Relaxed structures from a DFT study of the Σ61 (954)[-111] symmetric tilt grain boundary in bcc Mo

They can include metastable forms and reference structures, such as a clean host or a free molecule. Learned potentials proposed many of the starting structures, and made any amorphous part.

One form of the boundary (Mo118), relaxed in r2SCAN:
118
Lattice="2.7287 0 0 -0.9096 20.0926 0 0 0 33.9524" pbc="T T T"
Mo 1.742 13.509 0.146
Mo 1.784 9.094 0.261
Mo 1.808 4.656 0.397
Mo 1.77 0.147 0.795
Mo 0.827 15.79 1.332
Mo 0.859 11.389 1.516
Mo 0.885 6.965 1.598
Mo 0.879 2.494 1.794
Mo -0.074 18.055 2.436
Mo -0.058 13.677 2.77
Mo -0.023 4.82 2.932
Mo -0.032 9.255 2.856
Mo 2.671 0.3 3.256
Mo 1.773 15.953 3.98
Mo 1.792 11.53 4.125
Mo 1.798 7.096 4.162
Mo 1.78 2.668 4.262
Mo 0.88 18.201 5.134
Mo 0.88 9.348 5.441
Mo 0.876 13.809 5.403
Mo 0.864 4.927 5.463
Mo 0.821 0.493 5.62
Mo -0.077 2.757 6.724
Mo -0.025 7.146 6.709
Mo -0.019 11.592 6.705
Mo 0.03 16.079 6.674
Mo 1.793 0.453 7.917
Mo 1.799 4.928 8.048
Mo 1.82 9.339 8.063
Mo 1.821 13.827 8.081
Mo 1.893 18.101 8.381
Mo 0.106 2.624 9.321
Mo 0.074 7.071 9.419
Mo 0.058 11.51 9.446
Mo 0.044 15.917 9.592
Mo 0.948 0.256 10.293
Mo 0.982 4.784 10.617
Mo 0.959 9.226 10.694
Mo 0.929 13.649 10.78
Mo 0.934 18.027 11.113
Mo 1.918 2.463 11.764
Mo 1.9 6.931 11.955
Mo 1.868 11.359 12.032
Mo 1.837 15.759 12.227
Mo 0.059 0.117 12.749
Mo 0.091 4.626 13.148
Mo 0.057 9.066 13.281
Mo 0.017 13.479 13.401
Mo 0.019 17.894 13.718
Mo 0.992 2.308 14.266
Mo 0.989 6.762 14.524
Mo 0.946 11.182 14.637
Mo 0.916 15.603 14.815
Mo 0.96 20.078 15.262
Mo 1.91 4.463 15.708
Mo 1.875 8.884 15.879
Mo 1.837 13.302 15.996
Mo 1.839 17.757 16.264
Mo 0.084 2.169 16.81
Mo 0.077 6.584 17.123
Mo 0.035 10.998 17.237
Mo 0.011 15.437 17.373
Mo 0.05 19.946 17.771
Mo 0.992 4.303 18.308
Mo 0.96 8.703 18.492
Mo 0.934 13.128 18.575
Mo 0.94 17.599 18.77
Mo 1.893 2.038 19.412
Mo 1.877 6.415 19.746
Mo 1.851 10.837 19.832
Mo 1.842 15.273 19.908
Mo -0.851 19.793 20.232
Mo 0.046 4.14 20.956
Mo 0.027 8.563 21.101
Mo 0.021 12.996 21.138
Mo 0.039 17.424 21.238
Mo 0.939 1.892 22.11
Mo 0.943 6.283 22.379
Mo 0.94 10.745 22.417
Mo 0.955 15.166 22.44
Mo 0.998 19.6 22.596
Mo 1.789 4.014 23.65
Mo 1.838 8.5 23.681
Mo 1.844 12.947 23.685
Mo 1.896 17.336 23.701
Mo 0.026 19.64 24.893
Mo 0 10.753 25.039
Mo 0.02 15.165 25.024
Mo -0.002 6.265 25.057
Mo -0.074 1.992 25.357
Mo 1.713 17.469 26.297
Mo 1.761 8.582 26.422
Mo 1.745 13.022 26.396
Mo 1.775 4.175 26.568
Mo 0.871 19.836 27.269
Mo 0.837 15.309 27.593
Mo 0.86 10.867 27.67
Mo 0.89 6.444 27.756
Mo 0.885 2.066 28.089
Mo -0.099 17.63 28.74
Mo -0.081 13.162 28.931
Mo -0.048 8.734 29.008
Mo -0.018 4.334 29.203
Mo 1.761 19.976 29.725
Mo 1.728 15.467 30.124
Mo 1.762 11.026 30.257
Mo 1.802 6.614 30.377
Mo 1.8 2.198 30.694
Mo 0.827 17.784 31.242
Mo 0.831 13.331 31.5
Mo 0.873 8.91 31.613
Mo 0.903 4.49 31.791
Mo 0.859 0.015 32.239
Mo -0.091 15.629 32.684
Mo -0.056 11.208 32.855
Mo -0.018 6.791 32.972
Mo -0.02 2.336 33.24
Mo 1.735 17.924 33.786

One form of the boundary (Mo118), relaxed in r2SCAN:
118
Lattice="2.7287 0 0 -0.9096 20.0926 0 0 0 33.9522" pbc="T T T"
Mo 1.334 8.155 0.737
Mo 1.331 3.763 1.006
Mo 0.425 19.395 1.043
Mo 0.409 14.973 1.066
Mo 0.366 10.54 1.223
Mo 0.436 1.546 2.308
Mo 0.485 6.033 2.277
Mo -0.533 12.803 2.327
Mo -0.48 17.192 2.312
Mo 1.339 10.498 3.519
Mo 2.276 3.781 3.684
Mo 1.344 14.974 3.65
Mo 1.365 19.386 3.666
Mo 2.347 8.054 3.984
Mo -0.348 12.67 4.923
Mo 0.513 1.464 5.049
Mo -0.38 17.117 5.022
Mo 0.499 5.871 5.195
Mo 0.493 10.302 5.896
Mo 0.527 14.83 6.22
Mo 0.505 19.272 6.296
Mo 1.384 3.603 6.383
Mo 1.389 7.98 6.716
Mo 1.463 12.509 7.367
Mo 2.323 1.312 7.635
Mo 1.446 16.977 7.557
Mo 2.292 5.712 7.829
Mo -0.396 10.163 8.352
Mo -0.364 14.672 8.751
Mo -0.397 19.112 8.884
Mo 0.472 3.432 9.004
Mo 0.474 7.848 9.321
Mo 0.537 12.355 9.869
Mo 0.534 16.808 10.127
Mo 1.401 1.136 10.24
Mo 1.371 5.556 10.418
Mo 1.415 10.031 10.865
Mo 1.455 14.509 11.311
Mo 1.421 18.93 11.482
Mo 2.292 3.255 11.599
Mo 2.294 7.71 11.866
Mo -0.37 12.215 12.413
Mo -0.378 16.63 12.725
Mo 0.49 0.952 12.84
Mo 0.466 5.39 12.976
Mo 0.505 9.899 13.374
Mo 0.537 14.349 13.911
Mo 0.505 18.749 14.095
Mo 1.389 3.081 14.177
Mo 1.395 7.552 14.373
Mo 1.439 12.084 15.015
Mo 1.423 16.461 15.349
Mo 2.306 0.791 15.435
Mo 2.297 5.226 15.511
Mo -0.396 9.746 15.835
Mo -0.409 14.186 16.559
Mo 0.476 2.95 16.741
Mo -0.427 18.609 16.704
Mo 0.494 7.378 16.841
Mo 0.485 11.938 17.713
Mo 1.395 0.698 18.02
Mo 1.41 5.119 18.042
Mo 0.488 16.33 17.982
Mo 1.453 9.553 18.199
Mo 2.299 2.901 19.288
Mo 2.352 7.29 19.304
Mo 1.334 14.06 19.253
Mo 1.383 18.547 19.284
Mo 0.481 9.594 20.495
Mo 0.454 0.707 20.642
Mo 0.475 5.119 20.626
Mo -0.457 16.312 20.66
Mo -0.528 12.039 20.96
Mo 2.167 7.423 21.899
Mo 2.199 2.976 21.998
Mo 1.306 18.629 22.025
Mo 1.321 14.222 22.171
Mo 1.326 9.791 22.872
Mo 1.292 5.263 23.196
Mo 1.315 0.821 23.272
Mo 0.435 16.49 23.359
Mo 0.43 12.112 23.692
Mo 0.356 7.584 24.343
Mo 0.373 3.116 24.533
Mo -0.503 18.78 24.611
Mo -0.473 14.381 24.806
Mo 2.215 9.929 25.328
Mo 2.183 5.421 25.727
Mo 2.216 0.981 25.86
Mo 1.347 16.661 25.98
Mo 1.345 12.245 26.297
Mo 1.282 7.738 26.845
Mo 1.285 3.285 27.103
Mo 0.418 18.957 27.216
Mo 0.448 14.536 27.394
Mo 0.404 10.061 27.841
Mo 0.364 5.583 28.287
Mo 0.398 1.162 28.458
Mo -0.473 16.837 28.575
Mo -0.475 12.383 28.842
Mo 2.189 7.878 29.389
Mo 2.197 3.463 29.702
Mo 1.329 19.141 29.816
Mo 1.353 14.703 29.952
Mo 1.314 10.194 30.35
Mo 1.282 5.744 30.887
Mo 1.314 1.343 31.071
Mo 0.43 17.011 31.154
Mo 0.424 12.54 31.349
Mo 0.381 8.009 31.991
Mo 0.396 3.631 32.325
Mo -0.487 19.302 32.411
Mo -0.478 14.867 32.487
Mo 2.215 10.347 32.811
Mo 2.228 5.907 33.535
Mo 2.246 1.483 33.68
Mo 1.343 17.143 33.717
Mo 1.325 12.715 33.817

One form of the boundary (Mo118), relaxed in r2SCAN:
118
Lattice="2.7287 0 0 -0.9096 20.0926 0 0 0 33.9522" pbc="T T T"
Mo 2.295 7.71 0.258
Mo 2.292 3.255 0.526
Mo 1.421 18.93 0.643
Mo 1.456 14.509 0.813
Mo 1.416 10.031 1.259
Mo 1.371 5.556 1.706
Mo 1.401 1.136 1.885
Mo 0.534 16.808 1.998
Mo 0.537 12.354 2.256
Mo 0.475 7.848 2.803
Mo 0.472 3.432 3.121
Mo -0.397 19.112 3.24
Mo -0.363 14.672 3.374
Mo -0.396 10.163 3.773
Mo 2.292 5.712 4.295
Mo 2.323 1.312 4.489
Mo 1.446 16.977 4.567
Mo 1.464 12.509 4.758
Mo 1.389 7.98 5.409
Mo 1.384 3.602 5.741
Mo 0.505 19.272 5.828
Mo 0.528 14.83 5.904
Mo 0.494 10.302 6.229
Mo 0.498 5.871 6.929
Mo 0.513 1.464 7.075
Mo -0.38 17.117 7.102
Mo -0.347 12.67 7.201
Mo 2.347 8.054 8.14
Mo 2.276 3.781 8.44
Mo 1.344 14.974 8.474
Mo 1.365 19.386 8.459
Mo 1.339 10.498 8.605
Mo 0.436 1.546 9.817
Mo 0.485 6.033 9.847
Mo -0.533 12.803 9.797
Mo -0.48 17.192 9.812
Mo 0.366 10.54 10.902
Mo 1.331 3.763 11.118
Mo 0.409 14.974 11.058
Mo 0.425 19.395 11.081
Mo 1.334 8.155 11.387
Mo 1.324 12.715 12.26
Mo 2.246 1.484 12.397
Mo 1.343 17.143 12.36
Mo 2.228 5.907 12.541
Mo 2.215 10.347 13.265
Mo -0.478 14.867 13.589
Mo -0.487 19.302 13.665
Mo 0.396 3.631 13.751
Mo 0.38 8.009 14.085
Mo 0.424 12.541 14.728
Mo 0.43 17.011 14.923
Mo 1.314 1.344 15.006
Mo 1.282 5.744 15.19
Mo 1.314 10.194 15.727
Mo 1.353 14.703 16.124
Mo 1.329 19.141 16.261
Mo 2.197 3.463 16.375
Mo 2.189 7.878 16.687
Mo -0.475 12.383 17.234
Mo -0.473 16.837 17.502
Mo 0.398 1.162 17.619
Mo 0.363 5.584 17.79
Mo 0.404 10.061 18.235
Mo 0.448 14.536 18.682
Mo 0.418 18.957 18.861
Mo 1.285 3.285 18.974
Mo 1.282 7.738 19.232
Mo 1.345 12.245 19.78
Mo 1.347 16.661 20.097
Mo 2.216 0.981 20.217
Mo 2.183 5.421 20.35
Mo 2.215 9.93 20.749
Mo -0.473 14.381 21.271
Mo 0.373 3.116 21.543
Mo -0.503 18.78 21.465
Mo 0.355 7.584 21.734
Mo 0.43 12.112 22.385
Mo 0.435 16.49 22.717
Mo 1.314 0.821 22.804
Mo 1.292 5.263 22.88
Mo 1.325 9.791 23.205
Mo 1.321 14.222 23.905
Mo 2.199 2.976 24.078
Mo 1.306 18.629 24.051
Mo 2.166 7.423 24.177
Mo -0.528 12.039 25.116
Mo 0.454 0.707 25.435
Mo -0.457 16.312 25.417
Mo 0.475 5.119 25.45
Mo 0.48 9.594 25.581
Mo 2.299 2.9 26.788
Mo 2.352 7.29 26.773
Mo 1.334 14.06 26.823
Mo 1.383 18.546 26.793
Mo 1.454 9.553 27.878
Mo 1.411 5.119 28.034
Mo 1.395 0.698 28.057
Mo 0.488 16.33 28.094
Mo 0.485 11.938 28.363
Mo 0.495 7.378 29.236
Mo 0.477 2.95 29.336
Mo -0.427 18.609 29.373
Mo -0.409 14.186 29.517
Mo -0.396 9.746 30.242
Mo 2.306 0.791 30.642
Mo 2.297 5.226 30.565
Mo 1.423 16.461 30.727
Mo 1.439 12.084 31.061
Mo 1.395 7.552 31.704
Mo 1.389 3.081 31.899
Mo 0.505 18.749 31.982
Mo 0.537 14.349 32.166
Mo 0.505 9.899 32.703
Mo 0.466 5.39 33.1
Mo 0.491 0.952 33.237
Mo -0.377 16.63 33.351
Mo -0.37 12.215 33.663

One form of the boundary (Mo118), relaxed in r2SCAN:
118
Lattice="2.7287 0 0 -0.9096 20.0926 0 0 0 33.9321" pbc="T T T"
Mo 1.047 7.716 0.347
Mo 1.037 3.264 0.616
Mo 0.172 18.938 0.739
Mo 0.212 14.512 0.91
Mo 0.172 10.038 1.351
Mo 0.119 5.563 1.794
Mo 0.149 1.144 1.977
Mo -0.714 16.815 2.094
Mo 2.02 12.357 2.356
Mo 1.951 7.856 2.898
Mo 1.947 3.442 3.217
Mo 1.082 19.12 3.331
Mo 1.119 14.678 3.464
Mo 1.082 10.172 3.863
Mo 1.042 5.723 4.389
Mo 1.072 1.32 4.583
Mo 0.193 16.989 4.668
Mo 0.204 12.513 4.861
Mo 0.134 7.994 5.5
Mo 0.122 3.608 5.837
Mo -0.738 19.277 5.915
Mo 2.022 14.84 5.995
Mo 1.987 10.315 6.328
Mo 1.972 5.884 7.015
Mo 2.005 1.464 7.174
Mo 1.103 17.12 7.224
Mo 1.116 12.686 7.332
Mo 1.077 8.073 8.245
Mo 0.904 3.789 8.538
Mo 0.204 14.956 8.518
Mo 0.137 19.389 8.514
Mo 0.18 10.491 8.685
Mo 2.013 12.793 9.801
Mo -0.701 17.175 9.779
Mo 1.713 1.56 9.896
Mo 1.772 6.022 9.932
Mo 1.373 10.525 10.973
Mo 1.16 14.976 11.048
Mo -0.126 3.758 11.219
Mo 1.648 19.42 11.182
Mo -0.166 8.124 11.465
Mo -0.091 12.708 12.345
Mo -0.072 17.143 12.431
Mo 0.763 1.488 12.492
Mo 0.748 5.896 12.634
Mo 0.678 10.327 13.348
Mo 0.757 14.857 13.683
Mo 1.652 3.628 13.85
Mo 0.775 19.293 13.758
Mo 1.615 7.996 14.174
Mo 1.681 12.533 14.81
Mo 1.691 17.001 15.006
Mo 2.566 1.334 15.091
Mo -0.201 5.736 15.279
Mo -0.177 10.19 15.799
Mo -0.123 14.695 16.206
Mo -0.148 19.129 16.342
Mo 0.718 3.453 16.469
Mo 0.707 7.872 16.778
Mo 0.773 12.377 17.314
Mo 0.782 16.829 17.582
Mo 1.647 1.154 17.705
Mo 1.607 5.581 17.876
Mo 1.647 10.055 18.317
Mo 1.7 14.53 18.761
Mo 1.67 18.949 18.943
Mo 2.533 3.278 19.06
Mo -0.201 7.736 19.322
Mo -0.132 12.237 19.864
Mo -0.128 16.65 20.183
Mo 0.737 0.972 20.297
Mo 0.7 5.415 20.43
Mo 0.737 9.921 20.829
Mo 0.777 14.369 21.356
Mo 0.747 18.772 21.549
Mo 1.626 3.103 21.634
Mo 1.615 7.58 21.828
Mo 1.685 12.099 22.466
Mo 1.697 16.485 22.803
Mo 2.557 0.816 22.881
Mo -0.203 5.253 22.961
Mo -0.168 9.778 23.294
Mo -0.153 14.209 23.981
Mo -0.186 18.629 24.141
Mo 0.716 2.972 24.19
Mo 0.703 7.407 24.298
Mo 0.742 12.02 25.212
Mo 1.682 0.704 25.481
Mo 1.615 5.137 25.484
Mo 0.915 16.303 25.504
Mo 1.639 9.602 25.651
Mo 2.52 2.918 26.745
Mo -0.194 7.3 26.767
Mo 0.047 14.07 26.898
Mo 0.106 18.532 26.862
Mo 0.446 9.567 27.939
Mo 0.659 5.117 28.014
Mo 0.171 0.673 28.148
Mo 1.946 16.334 28.185
Mo 1.985 11.969 28.431
Mo 1.91 7.384 29.311
Mo 1.891 2.95 29.397
Mo 1.057 18.605 29.458
Mo 1.071 14.197 29.601
Mo 1.142 9.765 30.314
Mo 1.062 5.236 30.649
Mo 1.044 0.8 30.724
Mo 0.167 16.465 30.816
Mo 0.204 12.096 31.14
Mo 0.138 7.559 31.776
Mo 0.128 3.092 31.972
Mo -0.747 18.759 32.057
Mo 2.021 14.356 32.245
Mo 1.996 9.903 32.765
Mo 1.942 5.398 33.172
Mo 1.967 0.963 33.308
Mo 1.101 16.639 33.435
Mo 1.112 12.221 33.744

One form of the boundary (Mo110), relaxed in r2SCAN:
110
Lattice="2.7287 0 0 -0.9096 20.0926 0 0 0 31.6964" pbc="T T T"
Mo 0.709 18.906 0.106
Mo 0.71 14.423 0.438
Mo 0.746 10.032 0.579
Mo 0.764 5.645 0.734
Mo 0.729 1.17 1.105
Mo -0.217 16.718 1.591
Mo -0.183 12.314 1.845
Mo -0.145 7.931 1.96
Mo -0.153 3.507 2.156
Mo 1.617 19.048 2.583
Mo 1.618 14.591 3.055
Mo 1.667 10.212 3.221
Mo 1.679 5.809 3.326
Mo 1.64 1.326 3.58
Mo 0.695 16.86 4.173
Mo 0.741 12.485 4.484
Mo 0.777 8.089 4.564
Mo 0.76 3.662 4.677
Mo -0.219 19.217 5.028
Mo -0.192 14.759 5.709
Mo -0.134 10.358 5.843
Mo -0.14 5.943 5.894
Mo 2.543 1.496 6.037
Mo 1.632 16.992 6.833
Mo 1.674 12.642 7.137
Mo 1.655 3.787 7.192
Mo 1.708 8.193 7.154
Mo 0.593 19.382 7.389
Mo 0.779 1.638 8.485
Mo 0.875 6.012 8.497
Mo 0.905 10.428 8.493
Mo 0.851 14.955 8.469
Mo 1.274 19.459 9.703
Mo 2.018 3.795 9.867
Mo 1.999 8.202 9.891
Mo 2.002 12.647 9.905
Mo -0.629 17.029 10.192
Mo 0.176 1.525 11.034
Mo 0.156 5.955 11.133
Mo 0.143 10.377 11.17
Mo 0.157 14.783 11.297
Mo 0.228 19.232 12.051
Mo 1.108 3.679 12.366
Mo 1.087 8.107 12.46
Mo 1.068 12.514 12.534
Mo 1.088 16.884 12.851
Mo 2.027 1.346 13.483
Mo 2.006 5.828 13.701
Mo 1.981 10.237 13.791
Mo 1.969 14.614 13.968
Mo -0.71 19.065 14.478
Mo 0.206 3.524 14.892
Mo 0.183 7.956 15.062
Mo 0.149 12.342 15.173
Mo 0.156 16.739 15.449
Mo 1.11 1.187 15.954
Mo 1.109 5.669 16.286
Mo 1.073 10.06 16.428
Mo 1.055 14.448 16.582
Mo 1.09 18.923 16.953
Mo 2.036 3.374 17.44
Mo 2.002 7.778 17.693
Mo 1.964 12.162 17.809
Mo 1.972 16.585 18.004
Mo 0.202 1.045 18.431
Mo 0.202 5.501 18.903
Mo 0.152 9.88 19.069
Mo 0.14 14.283 19.174
Mo 0.179 18.766 19.428
Mo 1.124 3.232 20.022
Mo 1.078 7.608 20.333
Mo 1.042 12.004 20.413
Mo 1.059 16.431 20.525
Mo 2.038 0.876 20.876
Mo 2.011 5.333 21.557
Mo 1.953 9.734 21.691
Mo 1.959 14.15 21.742
Mo -0.724 18.597 21.885
Mo 0.187 3.101 22.681
Mo 0.145 7.451 22.985
Mo 0.112 11.9 23.003
Mo 0.164 16.306 23.04
Mo 1.226 0.711 23.237
Mo 0.968 5.138 24.317
Mo 0.914 9.664 24.341
Mo 0.944 14.081 24.346
Mo 1.04 18.455 24.333
Mo 0.545 0.634 25.551
Mo -0.18 11.891 25.74
Mo -0.199 16.298 25.715
Mo -0.183 7.445 25.753
Mo 2.448 3.064 26.04
Mo 1.643 18.567 26.882
Mo 1.676 9.716 27.018
Mo 1.663 14.138 26.981
Mo 1.662 5.31 27.146
Mo 1.591 0.861 27.899
Mo 0.711 16.413 28.214
Mo 0.732 11.986 28.308
Mo 0.751 7.579 28.382
Mo 0.731 3.209 28.699
Mo -0.208 18.746 29.331
Mo -0.187 14.265 29.55
Mo -0.162 9.856 29.639
Mo -0.15 5.479 29.816
Mo 2.529 1.027 30.326
Mo 1.613 16.568 30.74
Mo 1.637 12.137 30.91
Mo 1.67 7.75 31.021
Mo 1.664 3.353 31.297

The cleaved cell (Mo118), relaxed in r2SCAN:
118
Lattice="2.7287 0 0 -0.9096 20.0926 0 0 0 46.9524" pbc="T T F"
Mo 1.849 0.5 6.928
Mo 1.852 4.919 7.23
Mo 1.853 9.329 7.496
Mo 1.844 13.771 7.723
Mo 1.835 18.275 7.923
Mo 0.032 2.624 8.147
Mo 0.05 7.053 8.445
Mo 0.042 11.492 8.686
Mo 0.068 15.957 8.904
Mo 1.005 0.32 9.272
Mo 1.033 4.764 9.597
Mo 1.032 9.188 9.863
Mo 1.012 13.642 10.081
Mo 0.993 18.099 10.36
Mo 1.913 2.469 10.723
Mo 1.921 6.892 11.027
Mo 1.909 11.327 11.255
Mo 1.894 15.782 11.484
Mo 0.067 0.161 11.854
Mo 0.092 4.6 12.214
Mo 0.089 9.017 12.476
Mo 0.06 13.466 12.677
Mo 0.051 17.936 12.935
Mo 0.982 2.316 13.319
Mo 0.991 6.725 13.634
Mo 0.972 11.149 13.846
Mo 0.948 15.617 14.046
Mo 1.882 0.016 14.387
Mo 1.914 4.444 14.789
Mo 1.907 8.846 15.042
Mo 1.882 13.289 15.21
Mo 1.871 17.788 15.45
Mo 0.085 2.17 15.901
Mo 0.092 6.556 16.237
Mo 0.072 10.97 16.414
Mo 0.051 15.443 16.567
Mo 0.058 19.963 16.917
Mo 0.995 4.29 17.421
Mo 0.982 8.671 17.654
Mo 0.969 13.114 17.767
Mo 0.962 17.613 17.95
Mo 1.895 2.038 18.538
Mo 1.884 6.39 18.89
Mo 1.874 10.81 19.008
Mo 1.867 15.267 19.093
Mo -0.845 19.802 19.392
Mo 0.05 4.123 20.098
Mo 0.044 8.532 20.267
Mo 0.048 12.977 20.317
Mo 0.061 17.428 20.408
Mo 0.945 1.88 21.246
Mo 0.952 6.255 21.534
Mo 0.964 10.716 21.583
Mo 0.982 15.155 21.609
Mo 1.001 19.597 21.757
Mo 1.789 3.992 22.811
Mo 1.855 8.467 22.841
Mo 1.874 12.926 22.847
Mo 1.924 17.332 22.865
Mo 0.008 19.642 24.052
Mo -0.024 6.233 24.232
Mo -0.004 10.723 24.203
Mo 0.024 15.155 24.184
Mo -0.086 1.986 24.553
Mo 1.688 17.479 25.453
Mo 1.749 8.55 25.6
Mo 1.742 13.002 25.553
Mo 1.751 4.162 25.77
Mo 0.846 19.852 26.438
Mo 0.832 15.31 26.735
Mo 0.859 10.84 26.824
Mo 0.871 6.419 26.951
Mo 0.859 2.066 27.3
Mo -0.113 17.65 27.885
Mo -0.084 13.15 28.063
Mo -0.062 8.704 28.178
Mo -0.047 4.323 28.42
Mo 1.733 20 28.907
Mo 1.725 15.48 29.248
Mo 1.758 11.002 29.399
Mo 1.78 6.589 29.585
Mo 1.768 2.205 29.928
Mo 0.82 17.824 30.383
Mo 0.837 13.322 30.617
Mo 0.866 8.877 30.791
Mo 0.875 4.477 31.049
Mo 0.838 0.055 31.447
Mo -0.085 15.654 31.78
Mo -0.052 11.183 31.981
Mo -0.032 6.757 32.203
Mo -0.049 2.345 32.526
Mo 1.722 17.978 32.903
Mo 1.732 13.503 33.164
Mo 1.76 9.056 33.376
Mo 1.769 4.635 33.64
Mo 1.747 0.191 33.995
Mo 0.828 15.823 34.305
Mo 0.853 11.359 34.532
Mo 0.868 6.925 34.769
Mo 0.855 2.493 35.082
Mo -0.059 18.133 35.468
Mo -0.058 13.675 35.739
Mo -0.042 9.226 35.971
Mo -0.034 4.798 36.237
Mo 2.686 0.348 36.58
Mo 1.78 15.993 36.895
Mo 1.795 11.53 37.135
Mo 1.805 7.094 37.384
Mo 1.787 2.654 37.675
Mo 0.844 18.306 38.051
Mo 0.804 13.842 38.305
Mo 0.815 9.389 38.549
Mo 0.81 4.952 38.817
Mo 0.8 0.52 39.024
Mo -0.115 16.129 39.252
Mo -0.113 11.672 39.497
Mo -0.107 7.244 39.749
Mo -0.099 2.832 40.025

The cleaved cell (Mo118), relaxed in r2SCAN:
118
Lattice="2.7287 0 0 -0.9096 20.0926 0 0 0 46.9524" pbc="T T F"
Mo 0.975 2.768 6.538
Mo 1.819 0.539 7.539
Mo 1.853 4.906 7.854
Mo 1.856 9.339 8.181
Mo 1.824 13.78 8.422
Mo 1.867 18.291 8.61
Mo 0.073 2.632 8.897
Mo 0.091 7.057 9.126
Mo 0.036 11.486 9.381
Mo 0.033 15.97 9.601
Mo 0.976 0.313 9.988
Mo 1.02 4.778 10.313
Mo 1.023 9.186 10.55
Mo 1.005 13.643 10.772
Mo 0.988 18.096 11.072
Mo 1.896 2.471 11.472
Mo 1.918 6.9 11.73
Mo 1.904 11.328 11.95
Mo 1.88 15.785 12.175
Mo 0.058 0.151 12.551
Mo 0.088 4.613 12.914
Mo 0.079 9.02 13.168
Mo 0.054 13.466 13.373
Mo 0.048 17.934 13.635
Mo 0.994 2.317 14.024
Mo 0.988 6.729 14.335
Mo 0.966 11.152 14.542
Mo 0.942 15.615 14.742
Mo 1.879 0.018 15.09
Mo 1.912 4.444 15.495
Mo 1.902 8.849 15.738
Mo 1.877 13.288 15.907
Mo 1.867 17.787 16.15
Mo 0.08 2.172 16.613
Mo 0.088 6.559 16.939
Mo 0.067 10.973 17.11
Mo 0.046 15.444 17.263
Mo 0.056 19.96 17.618
Mo 0.992 4.294 18.124
Mo 0.979 8.674 18.351
Mo 0.966 13.115 18.464
Mo 0.959 17.612 18.649
Mo 1.896 2.038 19.239
Mo 1.882 6.394 19.587
Mo 1.871 10.812 19.704
Mo 1.864 15.267 19.79
Mo -0.847 19.803 20.09
Mo 0.051 4.124 20.793
Mo 0.043 8.534 20.962
Mo 0.046 12.978 21.013
Mo 0.06 17.426 21.107
Mo 0.943 1.883 21.947
Mo 0.951 6.257 22.23
Mo 0.962 10.716 22.278
Mo 0.98 15.155 22.305
Mo 0.999 19.596 22.455
Mo 1.787 3.995 23.507
Mo 1.854 8.468 23.537
Mo 1.874 12.925 23.543
Mo 1.927 17.333 23.563
Mo -0.002 19.643 24.747
Mo -0.031 6.233 24.926
Mo -0.008 10.723 24.895
Mo 0.02 15.153 24.875
Mo 2.632 1.986 25.246
Mo 1.662 17.477 26.146
Mo 1.725 13 26.247
Mo 1.733 8.549 26.294
Mo 1.735 4.16 26.459
Mo 0.829 19.852 27.13
Mo 0.816 15.308 27.427
Mo 0.844 10.837 27.516
Mo 0.857 6.416 27.643
Mo 0.841 2.066 27.992
Mo -0.131 17.65 28.577
Mo -0.1 13.149 28.754
Mo -0.076 8.701 28.871
Mo -0.062 4.319 29.114
Mo 1.718 20.001 29.601
Mo 1.709 15.478 29.939
Mo 1.743 10.999 30.09
Mo 1.767 6.585 30.277
Mo 1.755 2.205 30.627
Mo 0.802 17.823 31.076
Mo 0.821 13.322 31.306
Mo 0.852 8.874 31.48
Mo 0.86 4.476 31.74
Mo 0.821 0.052 32.139
Mo -0.099 15.654 32.468
Mo -0.068 11.179 32.67
Mo -0.048 6.752 32.893
Mo -0.078 2.345 33.216
Mo 1.703 17.98 33.593
Mo 1.716 13.503 33.852
Mo 1.75 9.052 34.059
Mo 1.762 4.624 34.331
Mo 1.731 0.201 34.678
Mo 0.816 15.82 34.99
Mo 0.835 11.357 35.216
Mo 0.855 6.917 35.461
Mo 0.859 2.493 35.813
Mo -0.079 18.142 36.158
Mo -0.077 13.673 36.426
Mo -0.052 9.227 36.651
Mo -0.037 4.786 36.935
Mo 2.684 0.361 37.273
Mo 1.764 15.988 37.577
Mo 1.778 11.531 37.821
Mo 1.782 7.084 38.061
Mo 1.758 2.663 38.405
Mo 0.783 18.31 38.719
Mo 0.781 13.837 38.996
Mo 0.793 9.377 39.23
Mo 0.804 4.95 39.39
Mo 0.788 0.508 39.636
Mo -0.142 16.136 39.93
Mo -0.133 11.673 40.178
Mo -0.103 7.248 40.414
